Relaxed structures: amorphous SiO2/HfO2 with an oxide layer of 50% Al and 50% Sr

Each slab has the added oxide between SiO2 below and HfO2 above. Learned potentials melted, quenched and relaxed it. DFT then relaxed only its middle, for up to 12 steps.

A slab (Al4Hf24O106Si24Sr4), relaxed in r2SCAN:
162
Lattice="10.5 0 0 0 10.5 0 0 0 29" pbc="T T F"
O 6.786 10.088 5.347
O 4.285 0.281 5.54
O 1.712 0.873 5.475
O 9.535 0.22 5.552
O 4.627 8.132 5.606
O 7.779 2.079 5.906
O 3.583 2.873 5.899
O 4.343 5.45 5.854
O 2.183 6.984 5.921
Si 5.308 9.598 5.957
Si 8.001 0.454 6.085
Si 3.167 1.306 6.108
O 9.868 6.897 6.231
Si 0.483 0.132 6.287
Si 3.774 6.914 6.318
O 8.024 4.979 6.498
O 0.832 9.074 6.56
Si 4.42 4.039 6.681
Si 0.841 7.464 6.709
Si 7.532 3.424 6.83
O 5.934 3.531 6.888
Si 8.569 6.41 7.12
O 7.524 7.674 7.362
O 5.565 9.463 7.554
O 7.997 10.326 7.614
O 0.487 0.898 7.734
O 3.092 1.121 7.713
O 3.866 6.94 7.962
Si 7.041 9.083 8.116
O 8.294 2.97 8.181
O 3.903 4.361 8.196
O 1.005 6.893 8.233
O 9.058 6.115 8.631
Si 1.804 0.98 8.678
Si 3.947 5.738 9.069
O 1.872 10.08 9.517
Si 7.953 3.033 9.732
O 6.766 8.93 9.7
Si 1.349 6.664 9.796
O 6.55 3.748 9.912
O 2.586 5.643 9.917
O 5.274 6.173 9.897
O 1.976 1.985 9.988
Si 9.1 5.646 10.149
O 7.964 1.539 10.388
O 9.06 4.041 10.403
O 0.03 6.2 10.597
O 4.101 9.276 10.606
O 3.989 3.446 10.726
O 1.852 7.881 10.676
Si 2.478 9.326 10.809
Si 5.67 9.137 10.902
O 7.831 6.273 10.99
Si 6.199 6.351 11.207
Si 2.803 2.575 11.331
Al 5.544 3.624 11.309
O 6.1 10.47 11.681
Si 7.196 1.143 11.771
O 5.902 7.824 11.871
O 1.744 3.608 12.009
O 5.813 5.156 12.217
O 6.479 2.49 12.291
O 2.035 9.735 12.334
O 3.484 1.712 12.553
O 9.887 2.63 12.645
O 8.299 0.541 12.79
O 10.19 5.113 12.836
Si 0.533 3.772 13.005
Sr 7.944 4.403 13.135
O 10.284 8.405 13.057
Si 9.481 1.345 13.528
Si 0.917 9.435 13.501
Al 10.229 6.728 13.577
O 0.25 0.413 13.826
Al 4.237 1.511 14.208
O 1.33 6.553 14.191
O 8.722 6.468 14.478
O 0.931 3.488 14.565
O 4.041 10.341 14.73
O 5.899 1.736 14.884
O 8.975 1.886 14.944
Sr 5.893 8.687 14.991
O 1.438 9.159 15.066
O 3.393 2.725 15.22
O 7.132 4.301 15.318
Si 2.078 3.488 15.715
Al 3.01 9.543 15.836
Hf 1.827 6.85 15.986
O 3.59 7.871 15.994
Hf 7.314 2.387 16.056
O 2.537 4.989 16.157
Hf 8.308 5.718 16.279
Sr 4.93 4.74 16.41
O 6.533 6.725 16.415
Sr 0.008 0.806 16.549
O 10.321 6.47 16.687
O 1.418 2.848 17.076
O 8.78 3.819 17.185
O 8.085 0.881 17.305
O 6.335 9.26 17.307
O 2.645 10.306 17.384
O 6.226 3.06 17.646
O 1.788 7.005 18.13
O 8.314 6.625 18.244
Hf 6.422 7.503 18.327
O 3.769 3.317 18.612
O 4.96 6.034 18.576
Hf 10.283 6.756 18.647
Hf 6.99 0.034 18.722
O 10.152 8.922 18.767
Hf 1.859 3.311 19.019
O 10.238 1.649 19.065
Hf 8.869 3.403 19.11
Hf 3.557 10.258 19.143
O 5.196 0.961 19.171
O 10.475 4.688 19.188
O 4.609 8.536 19.151
Hf 3.366 6.883 19.336
Hf 5.597 3.062 19.437
O 7.378 8.81 19.728
O 2.17 1.328 19.818
O 7.508 1.801 19.839
O 7.299 4.518 19.762
Hf 0.259 10.392 19.812
O 2.46 5.105 19.896
O 2.129 8.92 19.909
O 3.755 3.335 21.459
O 9.006 3.331 21.455
O 3.756 6.834 21.457
O 9.005 6.83 21.455
O 3.755 10.332 21.458
O 9.005 10.33 21.456
O 1.227 3.331 21.654
O 6.478 3.331 21.652
O 1.227 6.833 21.652
O 6.476 6.831 21.651
O 1.227 10.333 21.653
O 6.476 10.331 21.651
Hf 2.339 1.583 21.942
Hf 7.59 1.581 21.938
Hf 2.34 5.084 21.942
Hf 7.591 5.081 21.938
Hf 2.341 8.583 21.94
Hf 7.59 8.582 21.938
Hf 5.005 3.331 23.043
Hf 10.252 3.331 23.041
Hf 5.003 6.83 23.041
Hf 10.252 6.83 23.041
Hf 5.004 10.33 23.042
Hf 10.254 10.33 23.042
O 3.706 1.584 23.416
O 8.955 1.584 23.413
O 3.706 5.088 23.417
O 8.956 5.083 23.414
O 3.707 8.584 23.416
O 8.956 8.582 23.413
O 0.898 1.58 23.465
O 6.148 1.581 23.464
O 0.897 5.081 23.463
O 6.148 5.08 23.463
O 0.898 8.582 23.465
O 6.149 8.58 23.461

A slab (Al4Hf24O106Si24Sr4), relaxed in r2SCAN:
162
Lattice="10.5 0 0 0 10.5 0 0 0 29" pbc="T T F"
O 10.209 9.089 5.427
O 7.659 10.104 5.417
O 9.969 1.146 5.514
O 5.818 1.536 5.531
O 5.078 9.391 5.492
O 4.571 6.675 5.608
O 2.568 8.235 5.627
O 1.618 2.688 5.777
Si 9.177 10.267 5.947
Si 6.171 0 5.993
O 4.926 4.071 5.978
O 2.42 5.132 6.018
Si 4.148 8.184 6.081
Si 1.2 8.951 6.141
O 7.561 3.459 6.166
O 1.77 10.483 6.153
Si 0.911 1.338 6.283
Si 6.017 2.934 6.371
Si 4.015 5.354 6.396
Si 1.333 4.062 6.612
O 10.188 4.301 6.618
Si 8.727 3.839 7.256
O 0.701 8.116 7.445
O 6.209 0.022 7.623
O 9.097 10.41 7.587
O 4.386 8.223 7.704
O 0.667 1.459 7.883
O 5.759 2.565 7.942
O 4.184 5.686 8.005
O 1.819 3.884 8.133
O 8.077 5.046 8.117
O 8.884 2.545 8.229
Si 9.695 1.157 8.473
Si 5.887 1.155 8.732
Si 4.749 7.035 8.764
O 6.361 6.863 8.974
Si 0.97 7.788 8.98
O 1.317 6.229 9.188
Si 7.45 5.762 9.408
O 4.494 0.779 9.549
Si 1.744 4.671 9.552
O 10.133 8.273 9.683
O 2.145 8.665 9.691
O 9.621 0.786 10.002
O 6.907 1.421 9.994
O 4.21 7.203 10.266
O 0.434 4.091 10.393
O 3.022 4.493 10.441
O 6.961 4.574 10.428
O 8.412 6.565 10.399
Si 9.274 7.797 10.949
Si 3.089 8.191 10.917
Si 4.072 0.537 11.105
O 8.509 9.179 11.324
Si 9.303 0.085 11.414
O 3.867 9.483 11.469
O 2.708 1.284 11.589
Si 6.806 1.565 11.616
Si 7.54 4.412 11.935
O 0.3 0.052 12.041
O 5.351 0.984 12.037
Si 0.219 4.044 11.988
O 2.444 7.353 12.114
O 8.204 1.001 12.2
O 9.105 4.213 12.214
O 10.068 7.287 12.195
O 6.768 3.028 12.422
Sr 3.779 5.146 12.426
Si 1.393 1.136 12.559
O 0.665 2.603 12.655
O 6.91 5.614 12.826
O 1.095 5.099 12.851
Al 0.987 6.887 13.016
O 1.8 0.716 14.066
Si 6.601 5.987 14.385
O 5.004 6.194 14.502
O 9.866 9.714 14.498
O 1.093 7.441 14.631
O 4.675 3.27 14.815
O 6.812 0.519 14.929
Hf 6.697 2.483 15.059
Al 1.019 9.858 15.109
O 7.53 6.976 15.212
O 8.742 2.355 15.276
O 6.925 4.617 15.297
Sr 0.734 2.98 15.51
Hf 8.802 0.356 15.618
O 2.396 5.013 15.616
Sr 3.984 0.851 15.718
O 2.57 9.36 15.807
O 10.209 5.225 15.886
Al 1.133 6.274 15.913
Hf 4.27 4.888 15.953
O 0.337 0.488 16.451
Hf 8.427 5.365 16.542
O 6.168 2.317 16.901
Sr 6.511 8.465 17.025
O 2.385 2.015 17.175
O 4.48 6.788 17.315
O 1.481 7.079 17.402
O 8.155 10.159 17.378
Hf 2.923 8.357 17.473
O 4.634 9.955 17.643
O 8.303 6.883 17.719
O 4.447 4.182 17.843
O 8.167 3.853 17.889
Al 1.14 0.885 18.057
O 0.817 3.749 18.334
O 2.1 9.919 18.523
Hf 6.18 3.105 18.711
Hf 2.785 3.237 18.796
O 10.029 1.342 18.851
O 4.515 1.93 19.194
Hf 8.685 10.375 19.246
Hf 9.671 3.443 19.257
Hf 4.483 6.239 19.326
O 9.98 8.858 19.283
Hf 3.893 10.495 19.375
Hf 8.988 7.204 19.52
O 3.857 8.238 19.457
O 7.324 1.644 19.635
O 6.242 5.121 19.554
O 2.009 1.565 19.676
O 2.877 5.14 19.686
O 7.36 8.605 19.661
O 9.361 5.268 19.838
O 0.228 3.373 21.238
O 5.478 3.375 21.242
O 0.233 6.876 21.241
O 5.481 6.873 21.241
O 0.23 10.377 21.241
O 5.481 10.376 21.243
O 2.756 3.375 21.44
O 8.007 3.373 21.438
O 2.76 6.873 21.439
O 8.009 6.874 21.436
O 2.759 10.375 21.439
O 8.008 10.374 21.445
Hf 1.645 1.623 21.724
Hf 6.896 1.624 21.728
Hf 1.646 5.124 21.725
Hf 6.895 5.124 21.725
Hf 1.647 8.624 21.725
Hf 6.897 8.623 21.727
Hf 4.231 3.374 22.829
Hf 9.482 3.373 22.826
Hf 4.233 6.872 22.828
Hf 9.482 6.873 22.826
Hf 4.233 10.374 22.828
Hf 9.485 10.373 22.829
O 0.281 1.625 23.198
O 5.529 1.625 23.2
O 0.278 5.123 23.196
O 5.528 5.123 23.198
O 8.337 5.124 23.249
O 0.28 8.625 23.197
O 5.53 8.622 23.199
O 3.087 1.624 23.251
O 8.339 1.626 23.253
O 3.086 5.124 23.254
O 3.089 8.625 23.25
O 8.338 8.621 23.253

A slab (Al4Hf24O106Si24Sr4), relaxed in r2SCAN:
162
Lattice="10.5 0 0 0 10.5 0 0 0 29" pbc="T T F"
O 7.376 3.233 5.104
O 6.539 0.26 5.513
Si 7.037 1.801 5.89
O 9.09 5.178 6.005
Si 7.638 4.477 6.145
O 6.461 5.6 6.059
O 8.537 1.467 6.417
O 4.227 7.091 6.518
O 10.352 9.984 6.474
O 5.668 2.308 6.629
O 6.605 8.215 6.577
O 0.634 2.072 6.698
O 10.481 7.232 6.733
Si 6.073 9.755 6.729
Si 5.798 6.813 6.888
O 4.453 9.65 6.866
Si 9.944 0.983 7.004
O 2.06 8.692 6.999
O 3.15 3.108 7.095
O 0.946 4.693 7.106
Si 10.15 5.696 7.13
Si 0.469 8.68 7.25
Si 3.575 8.362 7.336
Si 1.544 3.213 7.435
O 7.687 3.846 7.643
Si 4.573 2.698 7.755
O 6.627 10.364 8.145
O 5.784 6.479 8.495
O 9.738 0.863 8.604
O 9.519 5.755 8.623
O 4.537 1.378 8.711
O 5.279 3.87 8.67
O 0.088 8.867 8.832
O 3.736 7.984 8.925
O 1.504 2.949 9.023
Si 6.876 3.673 9.028
Si 5.978 0.838 9.277
O 6.971 2.124 9.522
Si 10.362 10.259 9.609
Si 4.739 6.953 9.697
O 7.462 4.765 10.05
O 1.25 0.437 10.106
Si 8.797 5.719 10.071
Si 1.297 2.045 10.338
O 3.695 5.899 10.405
O 8.402 7.257 10.42
O 5.805 0.079 10.667
O 9.354 9.848 10.773
O 10.345 2.468 10.93
O 5.554 7.553 10.979
O 9.717 5.03 11.218
O 2.498 2.35 11.382
Si 8.743 8.497 11.421
Si 3 6.01 11.877
O 1.447 6.438 11.891
Si 9.981 3.622 12.012
O 7.463 9.123 12.176
Si 6.309 10.287 12.161
O 9.706 7.868 12.51
Si 5.286 7.736 12.611
O 3.214 4.595 12.656
Si 2.417 3.175 12.77
O 3.791 7.087 12.809
O 8.741 3.255 12.924
O 0.842 3.654 12.935
O 5.158 9.377 12.925
O 6.723 1.049 13.038
Si 0.489 7.065 13.096
O 6.158 7.059 13.761
O 1.395 8.181 13.795
Al 7.874 2.121 13.93
O 2.853 2.45 14.106
O 10.392 5.988 14.111
Sr 8.02 5.79 14.74
O 8.752 0.806 14.753
O 7.194 3.278 15.082
Al 1.275 9.031 15.249
Sr 6.748 9.934 15.228
O 1.445 0.288 15.325
Sr 1.044 4.278 15.394
Sr 3.941 6.512 15.539
O 5.229 1.329 15.754
Hf 3.157 1.311 15.85
O 4.558 4.151 16.276
O 7.797 8.095 16.308
O 2.51 8.355 16.284
Hf 9.903 0.645 16.371
O 9.938 2.721 16.36
O 10.371 9.002 16.375
Hf 6.012 2.923 16.657
O 2.341 2.67 16.908
O 9.762 5.316 16.916
O 2.156 5.347 17.342
O 3.506 0.037 17.451
O 8.316 0.668 17.535
Si 9.42 3.799 17.454
O 5.085 7.24 17.46
Al 3.279 4.012 17.663
Hf 9.463 7.505 17.667
Al 6.695 7.885 17.69
O 7.841 3.731 17.865
Hf 1.975 9.143 18.013
O 0.854 0.438 18.083
O 7.695 6.489 18.123
O 4.82 2.245 18.319
O 0.872 7.447 18.437
O 6.256 9.4 18.538
O 4.482 4.897 18.746
O 10.411 3.567 18.756
O 8.885 8.801 18.986
Hf 4.59 0.06 19.186
Hf 1.126 5.447 19.194
Hf 4.447 6.843 19.326
O 3.498 8.758 19.288
Hf 8.042 0.014 19.435
Hf 1.052 1.899 19.438
O 2.397 3.615 19.387
Hf 7.737 5.11 19.597
O 9.681 5.909 19.885
O 2.899 1.123 20.046
Hf 4.617 3.321 20.012
O 6.244 0.921 20.085
O 9.714 1.151 20.064
O 6.46 3.688 20.147
O 2.681 6.295 20.111
O 6.234 6.46 20.122
O 1.009 4.93 21.702
O 4.503 4.93 21.701
O 8.006 4.935 21.696
O 1.003 10.181 21.699
O 4.512 10.182 21.697
O 8.002 10.183 21.7
O 1.005 2.206 21.899
O 4.508 2.206 21.893
O 8.006 2.211 21.884
O 1.008 7.455 21.895
O 4.506 7.458 21.891
O 8.005 7.458 21.892
Hf 2.755 1.093 22.182
Hf 6.258 1.09 22.182
Hf 9.753 1.093 22.183
Hf 2.756 6.341 22.187
Hf 6.255 6.342 22.182
Hf 9.755 6.344 22.182
Hf 1.005 3.679 23.287
Hf 4.508 3.675 23.284
Hf 8.005 3.677 23.278
Hf 1.006 8.927 23.282
Hf 4.507 8.927 23.282
Hf 8.005 8.928 23.283
O 2.757 2.528 23.71
O 6.26 2.526 23.707
O 9.751 2.529 23.709
O 2.755 4.969 23.661
O 6.254 4.968 23.652
O 9.754 4.971 23.654
O 2.757 7.779 23.71
O 6.254 7.777 23.709
O 9.755 7.779 23.708
O 2.756 10.22 23.651
O 6.255 10.219 23.658
O 9.751 10.22 23.655

A slab (Al4Hf24O106Si24Sr4), relaxed in r2SCAN:
162
Lattice="10.5 0 0 0 10.5 0 0 0 29" pbc="T T F"
O 6.931 1.698 5.278
O 6.355 4.455 5.508
O 7.755 9.486 5.502
O 8.863 3.273 5.627
O 6.727 7.056 5.777
Si 7.271 3.165 5.922
O 9.401 7.14 5.865
Si 6.895 0.259 6.08
O 0.881 2.665 6.115
O 5.298 10.439 6.082
O 4.234 6.1 6.192
Si 8.002 7.991 6.164
Si 5.842 5.8 6.323
O 1.516 6.285 6.331
O 3.029 1.208 6.7
O 3.01 3.944 6.722
Si 10.006 3.238 6.764
Si 2.876 5.554 6.916
Si 10.464 6.344 6.871
Si 2.219 2.569 7.034
O 10.113 4.796 7.21
Si 4.367 0.51 7.285
O 7.133 3.147 7.535
O 7.339 0.576 7.638
O 8.03 8.326 7.748
O 6.109 5.636 7.91
O 9.803 2.257 8.083
O 5.075 1.674 8.188
O 4.183 9.731 8.247
O 10.271 7.116 8.295
Si 6.678 1.872 8.405
O 2.779 5.827 8.515
O 1.797 2.549 8.614
Si 8.895 7.682 8.953
O 5.741 7.72 9.196
Si 6.425 6.271 9.347
Si 0.308 2.316 9.376
Si 4.62 8.805 9.567
O 8.015 6.532 9.657
O 7.577 1.418 9.805
O 8.956 9.151 9.758
O 10.399 0.815 9.861
Si 2.659 6.468 9.983
O 3.337 7.948 10.035
Si 8.895 0.255 10.105
O 5.897 5.234 10.443
O 1.133 6.72 10.404
O 10.48 3.316 10.649
O 4.657 2.864 10.925
O 3.301 5.286 10.883
O 5.346 9.533 10.885
Si 4.675 4.436 11.191
O 8.742 0.219 11.73
O 9.864 5.635 11.902
Si 0.431 6.84 11.852
O 10.118 8.239 12.009
Sr 6.453 1.665 12.12
Si 9.852 4.013 12.095
Si 5.919 8.783 12.288
O 7.54 8.681 12.437
O 8.317 3.597 12.499
O 5.365 7.319 12.465
Si 9.028 9.3 12.53
O 4.768 4.539 12.803
O 1.02 0.901 12.864
Sr 2.552 2.724 12.865
O 1.677 6.744 12.86
O 0.358 3.737 13.325
O 5.501 9.89 13.428
O 3.154 8.938 13.517
Al 5.162 6.034 13.618
Si 2.498 7.514 14.032
O 9.569 9.817 14.011
Al 7.525 3.96 14.107
Si 0.401 0.535 14.245
O 6.605 2.496 14.388
Si 4.178 9.795 14.44
O 6.526 5.396 14.527
O 3.69 6.5 14.511
O 4.018 0.881 14.818
O 1.387 7.977 15.064
O 9.988 1.579 15.15
O 2.16 3.069 15.298
O 8.739 4.405 15.305
O 8.167 7.624 15.262
O 1.516 0.265 15.44
Hf 0.236 3.822 15.499
Al 8.559 9.267 15.559
O 7.255 10.345 15.825
O 4.347 9.036 15.855
Hf 6.11 1.42 16.008
Al 2.888 1.664 16.1
O 0.783 5.581 16.13
Hf 7.772 6.013 16.29
Sr 3.949 4.862 16.465
O 9.991 9.33 16.611
Hf 0.532 7.509 16.738
O 4.379 2.49 16.807
Hf 0.091 0.831 17.034
O 6.053 6.145 17.194
O 10.401 2.913 17.335
O 6.99 2.406 17.385
O 9.241 6.783 17.539
O 1.989 1.357 17.682
Hf 4.049 9.165 17.798
O 2.188 7.779 17.851
O 5.035 0.354 18.018
O 8.986 0.706 18.168
O 2.542 4.634 18.346
O 8.215 4.511 18.475
O 5.509 8.287 18.515
Hf 5.285 2.45 18.834
Hf 8.732 2.6 18.832
O 5.231 4.376 18.892
Hf 1.702 2.962 19.125
Hf 5.618 6.295 19.235
Hf 9.2 5.932 19.419
Hf 1.913 6.209 19.42
Sr 7.274 9.889 19.416
O 0.373 4.734 19.529
O 3.516 2.286 19.808
O 0.228 7.294 19.812
O 7.073 1.993 19.857
O 0.044 2.126 19.85
O 3.752 6.935 19.86
O 7.392 7.025 19.863
O 1.944 0.625 21.51
O 5.447 0.626 21.509
O 8.942 0.62 21.507
O 1.938 5.874 21.508
O 5.445 5.877 21.505
O 8.947 5.869 21.505
O 8.944 3.146 21.701
O 1.945 3.151 21.698
O 5.444 3.152 21.696
O 1.944 8.4 21.699
O 5.444 8.402 21.697
O 8.946 8.397 21.698
Hf 0.194 2.032 21.99
Hf 3.694 2.035 21.991
Hf 7.193 2.033 21.992
Hf 0.194 7.28 21.991
Hf 3.693 7.286 21.988
Hf 7.193 7.284 21.986
Hf 1.944 4.618 23.089
Hf 5.444 4.619 23.087
Hf 8.944 4.617 23.09
Hf 1.944 9.867 23.091
Hf 5.445 9.869 23.09
Hf 8.944 9.866 23.09
O 0.192 0.657 23.462
O 3.694 0.66 23.461
O 7.195 0.659 23.466
O 0.195 3.467 23.516
O 3.695 3.469 23.516
O 7.191 3.47 23.516
O 0.191 5.908 23.466
O 3.692 5.91 23.457
O 7.194 5.911 23.458
O 0.195 8.717 23.518
O 3.695 8.718 23.517
O 7.193 8.718 23.513

A slab (Al4Hf24O106Si24Sr4), relaxed in r2SCAN:
162
Lattice="10.5 0 0 0 10.5 0 0 0 29" pbc="T T F"
O 0.493 5.216 5.23
O 2.573 7.153 5.418
O 10.473 7.84 5.673
O 10.097 2.412 5.833
Si 1.056 6.641 5.855
O 5.292 7.533 5.937
O 3.752 9.564 5.97
O 7.954 8.522 6.083
Si 0.107 3.94 6.222
O 7.368 5.939 6.297
Si 3.743 7.962 6.27
O 5.491 1.182 6.436
Si 6.806 7.455 6.553
Si 9.496 8.738 6.625
O 10.063 10.273 6.56
O 2.925 1.389 6.708
Si 4.159 0.345 6.862
Si 9.605 1.288 6.941
O 1.523 3.655 6.926
O 8.011 1.134 6.97
O 6.892 3.44 7.09
O 9.396 4.462 7.159
Si 7.82 4.749 7.323
Si 6.64 1.864 7.367
O 1.114 6.364 7.447
Si 2.595 2.684 7.599
O 3.295 7.754 7.834
O 3.906 3.559 7.918
O 6.683 7.696 8.165
O 9.544 8.254 8.186
O 10.08 1.79 8.435
O 5.128 5.672 8.386
O 4.412 10.347 8.398
Si 2.109 6.927 8.579
O 7.615 5.301 8.841
O 6.284 1.548 8.932
O 2.072 2.208 9.035
Si 4.027 4.717 9.039
Si 6.416 6.373 9.049
O 0.771 10.239 9.338
O 2.729 5.624 9.35
Si 0.74 1.372 9.529
Si 10.417 8.851 9.455
Si 5.354 0.414 9.635
O 1.153 7.76 9.621
O 6.404 9.803 10.207
O 4.733 3.898 10.27
O 9.178 9.055 10.494
Sr 8.558 3.071 10.631
O 6.175 6.642 10.616
O 4.471 1.249 10.732
O 0.296 1.936 10.91
Si 7.86 9.904 11.035
O 8.172 0.915 11.317
Si 4.583 2.741 11.435
O 4.05 5.86 12.085
Si 5.46 6.639 12.086
O 3.234 3.32 12.229
O 5.763 2.716 12.517
O 7.604 9.214 12.497
O 5.162 8.173 12.562
O 9.11 3.401 12.779
Sr 0.948 2.581 13.063
Si 3.484 4.727 13.128
O 6.449 6.005 13.178
Si 6.296 8.973 13.416
O 2.04 5.329 13.632
Sr 8.459 1.112 13.825
O 5.724 10.42 13.858
Al 5.736 3.109 14.3
Al 8.752 4.23 14.278
O 4.553 4.405 14.254
O 0.255 0.926 14.568
Si 6.946 6.454 14.711
O 6.828 8.094 14.655
O 3.113 0.14 14.751
O 7.392 3.2 14.799
O 8.417 5.878 14.756
O 10.407 4.145 14.868
Si 4.68 0.284 15.123
Si 1.333 4.796 15.066
O 2.308 3.507 15.242
O 5.039 1.85 15.443
Al 1.539 0.431 15.595
O 6.008 5.979 15.941
Sr 3.063 7.861 15.917
O 1.39 5.93 16.196
O 5.05 9.604 16.173
O 1.327 9.425 16.451
Al 2.958 3.008 16.729
O 1.974 1.546 16.999
O 4.375 3.541 17.609
O 4.625 7.548 17.843
O 7.165 0.568 17.878
O 9.926 4.026 17.93
Hf 6.007 5.923 17.95
O 9.947 7.479 17.929
O 7.165 7.621 17.936
O 10.11 0.531 18.034
O 1.957 3.96 17.984
O 7.001 4.03 18.001
O 4.602 0.611 18.121
Hf 5.781 9.321 18.111
Hf 0.624 5.791 18.205
O 1.984 7.505 18.193
Hf 5.872 2.236 18.255
Hf 0.57 9.143 18.256
Hf 0.494 2.332 18.355
O 4.43 5.624 19.347
Hf 8.484 0.499 19.441
Hf 8.449 4.076 19.443
Hf 3.294 3.99 19.539
Hf 3.418 7.408 19.531
Hf 8.487 7.52 19.467
O 9.482 2.303 19.736
O 9.576 5.771 19.66
O 4.394 9.194 19.693
O 9.512 9.255 19.693
Hf 3.522 0.517 19.789
O 4.427 2.365 19.844
O 7.087 5.837 19.846
O 1.88 9.586 19.796
O 1.877 2.156 19.86
O 7.045 2.244 19.9
O 1.904 5.692 19.913
O 7.034 9.352 19.876
O 0.102 0.536 21.524
O 5.352 0.539 21.528
O 0.104 4.038 21.52
O 5.352 4.043 21.53
O 0.101 7.537 21.521
O 5.351 7.539 21.531
O 2.632 0.536 21.728
O 7.882 0.535 21.714
O 2.633 4.034 21.724
O 7.882 4.036 21.716
O 2.632 7.537 21.726
O 7.879 7.533 21.722
Hf 1.519 2.285 22.009
Hf 6.767 2.285 22.006
Hf 1.52 5.785 22.006
Hf 6.765 5.783 22.013
Hf 1.518 9.285 22.009
Hf 6.767 9.285 22.008
Hf 4.106 0.535 23.116
Hf 9.353 0.533 23.106
Hf 4.104 4.035 23.117
Hf 9.355 4.033 23.105
Hf 4.104 7.536 23.118
Hf 9.356 7.532 23.107
O 0.15 2.288 23.48
O 2.959 2.286 23.541
O 5.402 2.289 23.482
O 8.209 2.283 23.529
O 0.151 5.783 23.477
O 2.959 5.786 23.537
O 5.402 5.786 23.492
O 8.21 5.781 23.535
O 0.151 9.282 23.48
O 2.961 9.286 23.541
O 5.404 9.288 23.486
O 8.21 9.286 23.53

A slab (Al4Hf24O106Si24Sr4), relaxed in r2SCAN:
162
Lattice="10.5 0 0 0 10.5 0 0 0 29" pbc="T T F"
O 1.396 0.926 5.437
O 4.021 1.155 5.478
O 2.792 8.955 5.484
O 6.609 2.054 5.632
O 0.823 3.657 5.742
Si 2.76 0.124 5.897
O 9.337 1.757 5.884
O 4.261 6.503 5.934
O 4.731 3.863 6.007
Si 0.438 2.083 6.127
Si 5.057 2.26 6.165
O 1.676 6.366 6.331
Si 2.963 7.455 6.314
O 9.622 5.495 6.543
Si 7.914 2.068 6.637
Si 0.707 5.04 6.681
Si 5.08 5.308 6.732
O 6.716 5.609 6.745
O 8.079 3.522 7.341
Si 8.201 5.135 7.314
O 2.84 0.066 7.516
O 0.707 1.94 7.709
O 7.493 1.018 7.828
O 5.08 1.998 7.778
O 3.342 8.028 7.791
O 5.368 9.921 8.091
O 1.086 4.467 8.193
O 4.499 5.243 8.261
Si 3.788 9.513 8.284
Si 6.01 0.874 8.507
O 8.447 5.785 8.771
Si 0.792 3.009 8.912
O 2.158 2.616 9.689
Si 4.082 5.566 9.846
O 3.36 9.68 9.842
O 10.053 2.863 9.903
O 6.423 0.665 10.061
O 2.547 6.12 10.087
O 10.484 5.538 10.272
Si 8.889 5.784 10.288
O 4.295 4.044 10.466
O 4.993 6.676 10.678
O 0.541 8.003 10.741
O 8.872 9.795 10.73
Si 3.229 2.866 10.847
Si 1.158 6.474 10.873
O 8.215 4.466 10.958
O 8.549 7.187 10.985
Si 7.684 0.363 11.093
O 3.974 1.417 11.204
Si 9.156 3.159 11.209
Si 3.479 10.321 11.306
O 8.198 1.882 11.383
Si 9.556 8.424 11.384
O 2.476 3.456 12.124
O 4.499 9.262 12.082
Si 4.871 7.391 12.189
O 2.087 10.391 12.15
O 1.174 6.03 12.407
O 7.033 10.496 12.494
O 9.921 3.374 12.601
O 6.256 7.822 12.931
O 9.679 8.472 12.968
O 3.842 6.712 13.134
Sr 6.142 2.534 13.288
Al 5.869 9.516 13.357
Si 1.923 0.318 13.723
Si 2.544 3.218 13.72
O 1.499 1.926 13.873
Si 9.236 3.81 14.048
O 7.698 4.181 13.965
Si 0.976 5.802 13.976
O 3.987 2.767 14.194
O 2.014 4.596 14.433
O 10.003 5.233 14.407
Al 10.495 8.563 14.514
O 0.608 10.239 14.493
O 5.739 0.195 14.61
O 3.198 10.482 14.582
O 1.184 7.231 14.692
O 9.539 2.556 15.055
Sr 7.666 6.634 15.124
Sr 3.612 6.652 15.637
Sr 7.836 0.665 15.703
O 9.291 8.508 15.727
O 5.743 7.868 15.826
Hf 4.358 1.221 15.854
O 6.031 2.407 15.912
Hf 0.544 1.557 16.008
O 2.39 2.079 16.251
O 0.088 0.097 17.295
O 4.657 10.31 17.337
O 4.242 4.81 17.477
O 1.371 5.146 17.47
O 7.776 7.296 17.524
O 7.648 9.83 17.63
O 7.939 2.05 17.719
O 0.296 2.706 17.659
O 7.874 4.497 17.667
Hf 5.936 8.491 17.693
O 4.275 2.297 17.751
O 3.923 7.703 17.845
Hf 9.445 8.559 17.814
Hf 6.136 3.226 17.855
Hf 2.494 3.493 17.896
O 0.922 7.926 17.887
Al 9.193 3.222 18.385
Al 2.464 8.315 18.609
Hf 7.753 5.936 19.101
Hf 0.765 6.012 19.143
Hf 7.692 0.61 19.221
Hf 4.252 0.731 19.153
Hf 0.554 0.853 19.222
O 2.336 1.797 19.175
Hf 4.249 5.955 19.181
O 5.977 7.035 19.197
O 9.491 7.046 19.26
O 6.038 1.823 19.361
O 2.537 9.805 19.498
O 9.408 1.867 19.643
O 5.977 4.53 19.551
O 9.59 4.531 19.555
O 5.919 9.79 19.603
O 9.509 9.778 19.561
O 2.579 4.454 19.656
O 2.48 6.977 19.735
O 0.745 0.401 21.269
O 4.255 0.401 21.271
O 7.744 0.401 21.272
O 4.253 5.65 21.27
O 0.749 5.652 21.269
O 7.747 5.652 21.27
O 0.749 3.121 21.458
O 4.251 3.12 21.46
O 7.753 3.121 21.462
O 0.745 8.372 21.472
O 4.248 8.371 21.469
O 7.743 8.37 21.471
Hf 2.501 4.235 21.747
Hf 6.001 4.238 21.747
Hf 9.501 4.236 21.748
Hf 2.497 9.483 21.753
Hf 5.997 9.488 21.758
Hf 9.493 9.484 21.755
Hf 0.747 1.648 22.852
Hf 4.249 1.649 22.854
Hf 7.749 1.65 22.856
Hf 0.746 6.895 22.858
Hf 4.247 6.896 22.858
Hf 7.743 6.896 22.859
O 2.497 0.349 23.225
O 9.494 0.35 23.228
O 5.997 0.353 23.235
O 2.497 5.596 23.225
O 5.998 5.598 23.229
O 9.497 5.598 23.227
O 2.498 2.791 23.272
O 6 2.796 23.273
O 9.502 2.794 23.278
O 2.497 8.039 23.281
O 5.994 8.043 23.287
O 9.493 8.04 23.283
